Relaxed structures: Pnma Cs2S(101) on R-3m Bi2Se3(0001)

2 cells of Cs2S(101) on 10 of Bi2Se3(0001), with [010] along [41-50]; the film is strained by +4.9% and −1.1% in the plane and −1.6% along its normal. The learned potential PET-MAD placed the film on the substrate, for up to three pairs of terminations. DFT then relaxed up to 6 Å on each side of the interface, with the rest of the substrate held and the rest of the film rigid, and the same atoms of each slab alone.

The interface (60 Bi, 48 Cs, 24 S and 90 Se atoms), relaxed in r2SCAN+rVV10:
222
Lattice="-2.0738 10.7757 0 -12.4427 -7.1838 0 0 0 64" pbc="T T F"
Se -12.435 -7.177 7.66
Se -10.361 -3.585 7.66
Se -6.213 -3.585 7.66
Se -12.435 0.007 7.66
Se -8.287 0.007 7.66
Se -4.139 0.007 7.66
Se -10.361 3.599 7.66
Se -6.213 3.599 7.66
Se -2.066 3.599 7.66
Se -4.139 7.191 7.66
Bi -10.363 -5.98 9.199
Bi -12.436 -2.388 9.199
Bi -8.289 -2.388 9.199
Bi -4.141 -2.388 9.199
Bi -10.363 1.204 9.199
Bi -6.215 1.204 9.199
Bi -2.068 1.204 9.199
Bi -8.289 4.795 9.199
Bi -4.141 4.795 9.199
Bi -2.068 8.387 9.199
Se -12.438 -4.786 11.135
Se -8.29 -4.786 11.135
Se -10.364 -1.194 11.135
Se -6.216 -1.194 11.135
Se -2.069 -1.194 11.135
Se -12.438 2.398 11.135
Se -8.29 2.398 11.135
Se -4.143 2.398 11.135
Se -6.216 5.99 11.135
Se -2.069 5.99 11.135
Bi -10.369 -3.592 13.054
Bi -6.221 -3.592 13.054
Bi -12.443 0 13.054
Bi -8.295 0 13.054
Bi -4.148 0 13.054
Bi 0 0 13.054
Bi -10.369 3.592 13.054
Bi -6.221 3.592 13.054
Bi -2.074 3.592 13.054
Bi -4.148 7.184 13.054
Se -10.369 -5.987 14.613
Se -12.443 -2.395 14.613
Se -8.295 -2.395 14.613
Se -4.148 -2.395 14.613
Se -10.369 1.197 14.613
Se -6.221 1.197 14.613
Se -2.074 1.197 14.613
Se -8.295 4.789 14.613
Se -4.148 4.789 14.613
Se -2.074 8.381 14.613
Se -12.443 -4.789 17.36
Se -8.295 -4.789 17.36
Se -10.369 -1.197 17.36
Se -6.221 -1.197 17.36
Se -2.074 -1.197 17.36
Se -12.443 2.395 17.36
Se -8.295 2.395 17.36
Se -4.148 2.395 17.36
Se -6.221 5.986 17.36
Se -2.074 5.986 17.36
Bi -10.369 -3.592 18.919
Bi -6.221 -3.592 18.919
Bi -12.443 0 18.919
Bi -8.295 0 18.919
Bi -4.148 0 18.919
Bi 0 0 18.919
Bi -10.369 3.592 18.919
Bi -6.221 3.592 18.919
Bi -2.074 3.592 18.919
Bi -4.148 7.184 18.919
Se -10.369 -5.987 20.854
Se -12.443 -2.395 20.854
Se -8.295 -2.395 20.854
Se -4.148 -2.395 20.854
Se -10.369 1.197 20.854
Se -6.221 1.197 20.854
Se -2.074 1.197 20.854
Se -8.295 4.789 20.854
Se -4.148 4.789 20.854
Se -2.074 8.381 20.854
Bi -12.443 -4.789 22.789
Bi -8.295 -4.789 22.789
Bi -10.369 -1.197 22.789
Bi -6.221 -1.197 22.789
Bi -2.074 -1.197 22.789
Bi -12.443 2.395 22.789
Bi -8.295 2.395 22.789
Bi -4.148 2.395 22.789
Bi -6.221 5.986 22.789
Bi -2.074 5.986 22.789
Se -10.369 -3.592 24.348
Se -6.221 -3.592 24.348
Se -12.443 0 24.348
Se -8.295 0 24.348
Se -4.148 0 24.348
Se 0 0 24.348
Se -10.369 3.592 24.348
Se -6.221 3.592 24.348
Se -2.074 3.592 24.348
Se -4.148 7.184 24.348
Se -10.369 -5.987 27.095
Se -12.443 -2.395 27.095
Se -8.295 -2.395 27.095
Se -4.148 -2.395 27.095
Se -10.369 1.197 27.095
Se -6.221 1.197 27.095
Se -2.074 1.197 27.095
Se -8.295 4.789 27.095
Se -4.148 4.789 27.095
Se -2.074 8.381 27.095
Bi -12.443 -4.789 28.654
Bi -8.295 -4.789 28.654
Bi -10.369 -1.197 28.654
Bi -6.221 -1.197 28.654
Bi -2.074 -1.197 28.654
Bi -12.443 2.395 28.654
Bi -8.295 2.395 28.654
Bi -4.148 2.395 28.654
Bi -6.221 5.986 28.654
Bi -2.074 5.986 28.654
Se -12.428 -7.141 30.574
Se -10.368 -3.589 30.603
Se -12.426 0.005 30.596
Se -8.303 -0.003 30.626
Se -4.166 -0.001 30.604
Se -10.364 3.581 30.617
Se -6.233 3.582 30.621
Se -2.074 3.6 30.598
Se -8.318 7.166 30.612
Se -4.162 7.182 30.602
Bi -2.095 8.452 32.432
Bi -12.432 -2.369 32.457
Bi -8.303 -2.396 32.538
Bi -10.361 1.192 32.541
Bi -6.228 1.174 32.509
Bi -2.106 1.18 32.486
Bi -12.414 4.783 32.505
Bi -8.288 4.785 32.534
Bi -4.152 4.77 32.486
Bi -6.244 8.343 32.502
Se -12.445 -4.788 34.023
Se -2.115 -1.218 34.028
Se -2.084 6.091 33.953
Se -10.384 -1.204 34.096
Se -6.231 -1.22 34.092
Se -12.464 2.409 34.072
Se -8.296 2.387 34.11
Se -4.15 2.38 34.076
Se -10.363 5.988 34.112
Se -6.204 5.973 34.065
Cs -1.983 3.996 36.603
Cs -0.385 -0.061 36.876
Cs -6.213 0.901 37.262
Cs -7.306 6.507 37.553
S -5.029 3.994 37.927
S -3.532 -1.299 37.962
Cs -9.397 -2.344 38.412
Cs -10.094 3.079 38.444
Cs -3.401 6.985 38.845
S -12.581 -3.078 39.247
Cs -2.891 1.663 39.31
S -13.255 2.455 39.388
S -8.555 0.592 40.475
S -9.622 6.077 40.513
Cs -5.325 -1.69 40.804
Cs -6.46 3.748 40.863
Cs -11.999 -0.11 41.025
Cs -10.995 -5.389 41.12
Cs -3.345 9.674 41.61
Cs -2.32 4.34 41.765
S -4.807 6.693 42.228
S -3.802 1.29 42.423
Cs -9.107 -2.167 42.573
Cs -10.144 3.22 42.573
Cs -6.805 0.847 43.558
Cs -7.842 6.235 43.558
S -12.17 -2.58 44.024
S -13.207 2.808 44.024
Cs -1.276 1.6 44.511
Cs -2.313 6.988 44.511
Cs -3.743 -1.454 45.002
Cs -4.78 3.934 45.002
Cs -9.707 -4.997 45.315
Cs -10.744 0.391 45.315
S -7.17 -2.013 45.436
S -8.207 3.375 45.436
S -3.372 1.406 47.166
S -4.409 6.794 47.166
Cs -13.287 -2.79 47.287
Cs -14.323 2.598 47.287
Cs -6.801 0.852 47.597
Cs -7.838 6.24 47.597
Cs -9.273 -2.207 48.089
Cs -10.31 3.181 48.089
S -10.818 -5.21 48.579
S -11.855 0.178 48.579
Cs -3.742 -1.453 49.042
Cs -4.779 3.935 49.042
Cs -1.44 1.562 50.027
Cs -2.477 6.95 50.027
S -6.805 -1.866 50.493
S -7.841 3.522 50.493
Cs -9.358 0.5 50.964
Cs -10.395 5.888 50.964
Cs -11.848 -2.481 51.696
Cs -5.372 1.15 51.74
Cs -12.885 2.907 51.696
Cs -6.408 6.538 51.74
S -2.91 4.102 52.085
S -3.947 9.489 52.085
S -10.427 -4.987 53.649
Cs -8.069 -2.159 53.605
S -11.464 0.401 53.649
Cs -9.106 3.229 53.605
Cs -1.249 1.61 54.012
Cs -2.286 6.998 54.012
S -6.792 0.886 54.783
S -7.829 6.274 54.783
Cs -4.306 -1.47 54.869
Cs -5.343 3.918 54.869
Cs -9.646 0.221 56.298
Cs -10.683 5.609 56.298

The strained slab of Pnma Cs2S(101) alone (48 Cs and 24 S atoms), relaxed in r2SCAN+rVV10:
72
Lattice="-2.0738 10.7757 0 -12.4427 -7.1838 0 0 0 33.6" pbc="T T F"
Cs -2.012 4.536 6.879
Cs -3.05 9.897 6.881
S -3.82 -1.485 8.32
Cs -6.279 0.872 8.293
S -4.853 3.906 8.316
Cs -7.32 6.257 8.298
Cs -9.335 -2.244 9.129
Cs -10.376 3.146 9.131
S -12.614 -2.802 9.493
S -13.654 2.583 9.497
Cs -2.522 1.547 9.563
Cs -3.563 6.933 9.572
S -8.675 0.678 10.982
S -9.719 6.065 10.985
Cs -11.147 -5.312 11.42
Cs -5.22 -1.74 11.38
Cs -12.175 0.075 11.414
Cs -6.252 3.643 11.377
Cs -2.246 4.287 12.175
Cs -3.287 9.673 12.177
S -3.77 1.265 12.704
S -4.808 6.651 12.707
Cs -9.109 -2.167 13.056
Cs -10.146 3.221 13.056
Cs -6.807 0.848 14.042
Cs -7.844 6.236 14.042
S -12.171 -2.58 14.508
S -13.208 2.808 14.508
Cs -1.277 1.601 14.994
Cs -2.314 6.988 14.994
Cs -3.744 -1.454 15.486
Cs -4.781 3.934 15.486
Cs -9.708 -4.997 15.798
Cs -10.745 0.391 15.798
S -7.171 -2.013 15.92
S -8.208 3.375 15.92
S -3.374 1.406 17.649
S -4.41 6.794 17.649
Cs -0.845 4.394 17.77
Cs -1.882 9.782 17.77
Cs -6.802 0.852 18.08
Cs -7.839 6.24 18.08
Cs -9.274 -2.206 18.572
Cs -10.311 3.181 18.572
S -10.819 -5.209 19.062
S -11.856 0.178 19.062
Cs -3.743 -1.452 19.525
Cs -4.78 3.935 19.525
Cs -1.441 1.562 20.51
Cs -2.478 6.95 20.51
S -6.806 -1.865 20.976
S -7.843 3.523 20.976
Cs -9.36 0.5 21.447
Cs -10.396 5.888 21.447
Cs -11.849 -2.481 22.179
Cs -5.373 1.15 22.223
Cs -12.886 2.907 22.179
Cs -6.41 6.538 22.223
S -2.911 4.102 22.568
S -3.948 9.49 22.568
S -10.428 -4.987 24.132
Cs -8.07 -2.159 24.088
S -11.465 0.401 24.132
Cs -9.107 3.229 24.088
Cs -1.25 1.61 24.495
Cs -2.287 6.998 24.495
S -6.793 0.886 25.267
S -7.83 6.274 25.267
Cs -4.307 -1.47 25.352
Cs -5.344 3.918 25.352
Cs -9.647 0.221 26.781
Cs -10.684 5.609 26.781

The interface (60 Bi, 48 Cs, 24 S and 90 Se atoms), relaxed in r2SCAN+rVV10:
222
Lattice="-2.0738 10.7757 0 -12.4427 -7.1838 0 0 0 64" pbc="T T F"
Se -12.435 -7.177 6.734
Se -10.361 -3.585 6.734
Se -6.213 -3.585 6.734
Se -12.435 0.007 6.734
Se -8.287 0.007 6.734
Se -4.139 0.007 6.734
Se -10.361 3.599 6.734
Se -6.213 3.599 6.734
Se -2.066 3.599 6.734
Se -4.139 7.191 6.734
Bi -10.363 -5.98 8.273
Bi -12.436 -2.388 8.273
Bi -8.289 -2.388 8.273
Bi -4.141 -2.388 8.273
Bi -10.363 1.204 8.273
Bi -6.215 1.204 8.273
Bi -2.068 1.204 8.273
Bi -8.289 4.795 8.273
Bi -4.141 4.795 8.273
Bi -2.068 8.387 8.273
Se -12.438 -4.786 10.21
Se -8.29 -4.786 10.21
Se -10.364 -1.194 10.21
Se -6.216 -1.194 10.21
Se -2.069 -1.194 10.21
Se -12.438 2.398 10.21
Se -8.29 2.398 10.21
Se -4.143 2.398 10.21
Se -6.216 5.99 10.21
Se -2.069 5.99 10.21
Bi -10.369 -3.592 12.129
Bi -6.221 -3.592 12.129
Bi -12.443 0 12.129
Bi -8.295 0 12.129
Bi -4.148 0 12.129
Bi 0 0 12.129
Bi -10.369 3.592 12.129
Bi -6.221 3.592 12.129
Bi -2.074 3.592 12.129
Bi -4.148 7.184 12.129
Se -10.369 -5.987 13.688
Se -12.443 -2.395 13.688
Se -8.295 -2.395 13.688
Se -4.148 -2.395 13.688
Se -10.369 1.197 13.688
Se -6.221 1.197 13.688
Se -2.074 1.197 13.688
Se -8.295 4.789 13.688
Se -4.148 4.789 13.688
Se -2.074 8.381 13.688
Se -12.443 -4.789 16.434
Se -8.295 -4.789 16.434
Se -10.369 -1.197 16.434
Se -6.221 -1.197 16.434
Se -2.074 -1.197 16.434
Se -12.443 2.395 16.434
Se -8.295 2.395 16.434
Se -4.148 2.395 16.434
Se -6.221 5.986 16.434
Se -2.074 5.986 16.434
Bi -10.369 -3.592 17.993
Bi -6.221 -3.592 17.993
Bi -12.443 0 17.993
Bi -8.295 0 17.993
Bi -4.148 0 17.993
Bi 0 0 17.993
Bi -10.369 3.592 17.993
Bi -6.221 3.592 17.993
Bi -2.074 3.592 17.993
Bi -4.148 7.184 17.993
Se -10.369 -5.987 19.928
Se -12.443 -2.395 19.928
Se -8.295 -2.395 19.928
Se -4.148 -2.395 19.928
Se -10.369 1.197 19.928
Se -6.221 1.197 19.928
Se -2.074 1.197 19.928
Se -8.295 4.789 19.928
Se -4.148 4.789 19.928
Se -2.074 8.381 19.928
Bi -12.443 -4.789 21.864
Bi -8.295 -4.789 21.864
Bi -10.369 -1.197 21.864
Bi -6.221 -1.197 21.864
Bi -2.074 -1.197 21.864
Bi -12.443 2.395 21.864
Bi -8.295 2.395 21.864
Bi -4.148 2.395 21.864
Bi -6.221 5.986 21.864
Bi -2.074 5.986 21.864
Se -10.369 -3.592 23.422
Se -6.221 -3.592 23.422
Se -12.443 0 23.422
Se -8.295 0 23.422
Se -4.148 0 23.422
Se 0 0 23.422
Se -10.369 3.592 23.422
Se -6.221 3.592 23.422
Se -2.074 3.592 23.422
Se -4.148 7.184 23.422
Se -10.369 -5.987 26.169
Se -12.443 -2.395 26.169
Se -8.295 -2.395 26.169
Se -4.148 -2.395 26.169
Se -10.369 1.197 26.169
Se -6.221 1.197 26.169
Se -2.074 1.197 26.169
Se -8.295 4.789 26.169
Se -4.148 4.789 26.169
Se -2.074 8.381 26.169
Bi -12.443 -4.789 27.728
Bi -8.295 -4.789 27.728
Bi -10.369 -1.197 27.728
Bi -6.221 -1.197 27.728
Bi -2.074 -1.197 27.728
Bi -12.443 2.395 27.728
Bi -8.295 2.395 27.728
Bi -4.148 2.395 27.728
Bi -6.221 5.986 27.728
Bi -2.074 5.986 27.728
Se -10.385 -3.602 29.677
Se -6.23 -3.596 29.681
Se -12.447 -0.005 29.687
Se -8.307 0.005 29.68
Se -4.154 0.002 29.68
Se -14.495 3.575 29.676
Se -10.372 3.59 29.688
Se -6.231 3.603 29.679
Se -2.073 3.589 29.677
Se -4.145 7.194 29.685
Bi -8.324 -2.389 31.547
Bi -6.225 1.207 31.541
Bi -2.03 1.179 31.547
Bi -6.226 8.376 31.534
Bi -12.459 -2.414 31.595
Bi -10.403 1.195 31.576
Bi -12.448 4.785 31.602
Bi -8.307 4.793 31.58
Bi -4.134 4.793 31.562
Bi -2.067 8.361 31.606
Se -8.303 -4.764 33.145
Se -10.39 -1.199 33.139
Se -6.271 -1.175 33.09
Se -2.078 -1.2 33.127
Se -8.327 2.393 33.137
Se -4.102 2.372 33.069
Se -6.226 5.987 33.132
Se -12.448 -4.795 33.158
Se -12.444 2.4 33.175
Se -2.085 5.974 33.162
Cs -6.045 3.232 35.84
Cs -4.368 -2.186 35.926
Cs -8.873 -1.027 36.629
Cs -10.096 4.429 36.588
S -5.982 0.38 37.643
S -7.171 5.806 37.679
Cs -12.647 -3.169 38.192
Cs -13.648 2.195 38.224
S -10.178 -5.491 39.005
S -11.143 -0.117 39.023
Cs -5.513 3.339 39.503
Cs -4.543 -2.077 39.576
Cs -8.022 0.394 40.353
Cs -9.146 5.758 40.395
S -2.508 3.764 41.011
S -3.553 9.133 40.997
Cs -12.52 -5.807 41.364
Cs -13.551 -0.416 41.359
Cs -10.057 -2.7 41.67
Cs -11.069 2.631 41.702
Cs -3.945 0.772 42.089
Cs -4.992 6.145 42.097
S -6.544 -2.163 42.299
S -7.581 3.224 42.299
S -10.341 -5.582 44.028
S -11.378 -0.195 44.028
Cs -1.464 4.001 44.15
Cs -2.501 9.389 44.15
Cs -7.949 0.359 44.459
Cs -8.986 5.747 44.459
Cs -4.441 -1.97 44.952
Cs -5.478 3.418 44.952
S -2.896 1.033 45.442
S -3.933 6.421 45.442
Cs -9.972 -2.724 45.905
Cs -11.008 2.664 45.905
Cs -12.274 -5.739 46.89
Cs -13.311 -0.351 46.89
S -6.909 -2.311 47.356
S -7.946 3.077 47.356
Cs -5.361 0.692 47.842
Cs -6.398 6.08 47.842
Cs -2.893 3.746 48.334
Cs -3.93 9.134 48.334
Cs -9.372 0.105 48.646
Cs -10.409 5.493 48.646
S -11.909 -2.878 48.768
S -12.946 2.509 48.768
S -3.264 0.887 50.497
S -4.301 6.274 50.497
Cs -5.793 -2.101 50.618
Cs -6.829 3.287 50.618
Cs -12.22 -5.692 50.903
Cs -13.256 -0.304 50.903
Cs -9.688 -2.733 51.372
Cs -10.725 2.655 51.372
S -8.217 0.287 51.801
S -9.254 5.675 51.801
Cs -2.728 3.716 52.379
Cs -3.765 9.104 52.379
Cs -5.283 0.878 53.365
Cs -6.32 6.266 53.365
S -11.957 -3.338 53.84
S -12.994 2.05 53.84
Cs -10.297 -0.153 54.404
Cs -11.334 5.235 54.404
Cs -0.594 0.69 55.277
Cs -1.631 6.078 55.277
S -3.462 -1.313 55.368
S -4.499 4.075 55.368
Cs -4.508 1.34 57.207
Cs -5.545 6.728 57.207

The strained slab of Pnma Cs2S(101) alone (48 Cs and 24 S atoms), relaxed in r2SCAN+rVV10:
72
Lattice="-2.0738 10.7757 0 -12.4427 -7.1838 0 0 0 35.84" pbc="T T F"
Cs -5.341 -2.596 7.209
Cs -6.408 2.785 7.205
S -6.367 0.043 8.926
S -7.402 5.433 8.924
Cs -9.226 -1.937 9.05
Cs -10.261 3.446 9.067
Cs -12.992 -2.87 9.966
Cs -14.034 2.518 9.963
S -10.326 -5.063 10.422
S -11.365 0.324 10.418
Cs -4.566 -2.14 10.994
Cs -5.602 3.248 10.99
Cs -8.148 0.409 11.934
Cs -9.182 5.803 11.929
S -2.652 3.818 12.516
S -3.69 9.205 12.516
Cs -12.597 -5.715 12.932
Cs -13.633 -0.325 12.93
Cs -10.067 -2.752 13.434
Cs -11.102 2.639 13.438
Cs -4.022 0.777 13.691
Cs -5.06 6.164 13.692
S -6.585 -2.139 13.817
S -7.622 3.248 13.817
S -10.383 -5.558 15.546
S -11.42 -0.171 15.546
Cs -1.506 4.026 15.667
Cs -2.542 9.413 15.667
Cs -7.991 0.383 15.977
Cs -9.028 5.771 15.977
Cs -4.482 -1.946 16.469
Cs -5.519 3.442 16.469
S -2.937 1.057 16.959
S -3.974 6.445 16.959
Cs -10.013 -2.7 17.422
Cs -11.05 2.688 17.422
Cs -12.315 -5.715 18.407
Cs -13.352 -0.327 18.407
S -6.951 -2.287 18.873
S -7.988 3.101 18.873
Cs -5.402 0.716 19.359
Cs -6.439 6.104 19.359
Cs -2.935 3.77 19.851
Cs -3.972 9.158 19.851
Cs -9.414 0.129 20.163
Cs -10.45 5.517 20.163
S -11.951 -2.854 20.285
S -12.988 2.533 20.285
S -3.306 0.911 22.014
S -4.343 6.298 22.014
Cs -5.834 -2.077 22.136
Cs -6.871 3.311 22.136
Cs -12.261 -5.668 22.42
Cs -13.298 -0.281 22.42
Cs -9.73 -2.709 22.889
Cs -10.767 2.679 22.889
S -8.259 0.311 23.318
S -9.296 5.699 23.318
Cs -2.769 3.74 23.896
Cs -3.806 9.128 23.896
Cs -5.325 0.902 24.882
Cs -6.362 6.29 24.882
S -11.999 -3.314 25.358
S -13.036 2.074 25.358
Cs -10.339 -0.129 25.921
Cs -11.375 5.259 25.921
Cs -0.636 0.714 26.794
Cs -1.673 6.102 26.794
S -3.504 -1.289 26.886
S -4.541 4.099 26.886
Cs -4.55 1.364 28.724
Cs -5.587 6.752 28.724
